Relaxed surfaces of MnTa3S6 (P6322)

Miller indices refer to the conventional cell with roughly a = 5.7 Å, c = 12.6 Å. A slab's termination, or an adsorbate's site, needn't be the most stable one. Unless it was free, the lattice is the bulk crystal's, which may come from another functional.

A (0001) slab (4 Mn, 24 S and 12 Ta atoms, net moment 17.6 μB), relaxed in r2SCAN+rVV10:
40
Lattice="5.7673 0 0 0 9.9892 0 0 0 27.3998" pbc="T T F"
Mn 2.856 8.323 7.762
S 1.897 0.042 9.016
S 4.81 1.673 9.016
S 1.932 3.331 9.032
S 4.808 4.986 9.017
S 1.901 6.614 9.017
S 4.836 8.327 8.998
Ta 5.736 0.016 10.583
Ta 2.913 1.685 10.571
Ta 0.003 3.33 10.574
Ta 2.914 4.976 10.583
Ta 5.737 6.644 10.575
Ta 2.88 8.324 10.621
S 1.913 3.351 12.144
S 1.935 6.643 12.128
S 4.798 8.346 12.142
S 1.899 9.985 12.126
S 4.837 1.671 12.154
S 4.803 4.968 12.156
Mn 2.872 1.666 13.694
Mn 0.012 6.66 13.706
S 3.814 6.666 15.246
S 3.848 9.962 15.244
S 0.949 1.649 15.272
S 3.853 3.351 15.257
S 0.985 4.991 15.274
S 0.971 8.345 15.256
Ta 2.914 1.65 16.825
Ta 0.003 3.329 16.779
Ta 2.915 5.01 16.817
Ta 5.738 6.679 16.828
Ta 2.881 8.325 16.826
Ta 5.736 9.97 16.817
S 0.982 1.62 18.382
S 3.815 3.332 18.401
S 0.986 5.036 18.384
S 3.841 6.668 18.384
S 0.952 8.326 18.368
S 3.843 9.981 18.383
Mn 0.027 3.329 19.638

A (0001) slab (2 Mn, 12 S and 6 Ta atoms, net moment 9.2 μB), relaxed in r2SCAN+rVV10 with the first 10 atoms held:
20
Lattice="5.7673 0 0 -2.8836 4.9946 0 0 0 25.835" pbc="T T F"
Ta 0 0 10.575
Ta 2.884 1.665 10.565
Ta 0 3.33 10.585
S -0.939 1.663 12.135
S 1.913 3.35 12.135
S -0.974 4.976 12.135
Mn 2.884 1.665 13.7
S 0.939 1.663 15.265
S -1.913 3.35 15.265
S 0.974 4.976 15.265
Mn 0 3.33 7.657
S 1.906 0.025 8.997
S 4.793 1.638 8.997
S 1.952 3.332 8.997
Ta 0 0 16.834
Ta 2.884 1.665 16.847
Ta 0 3.33 16.832
S 0.96 1.665 18.375
S -1.921 3.331 18.375
S 0.961 4.993 18.375
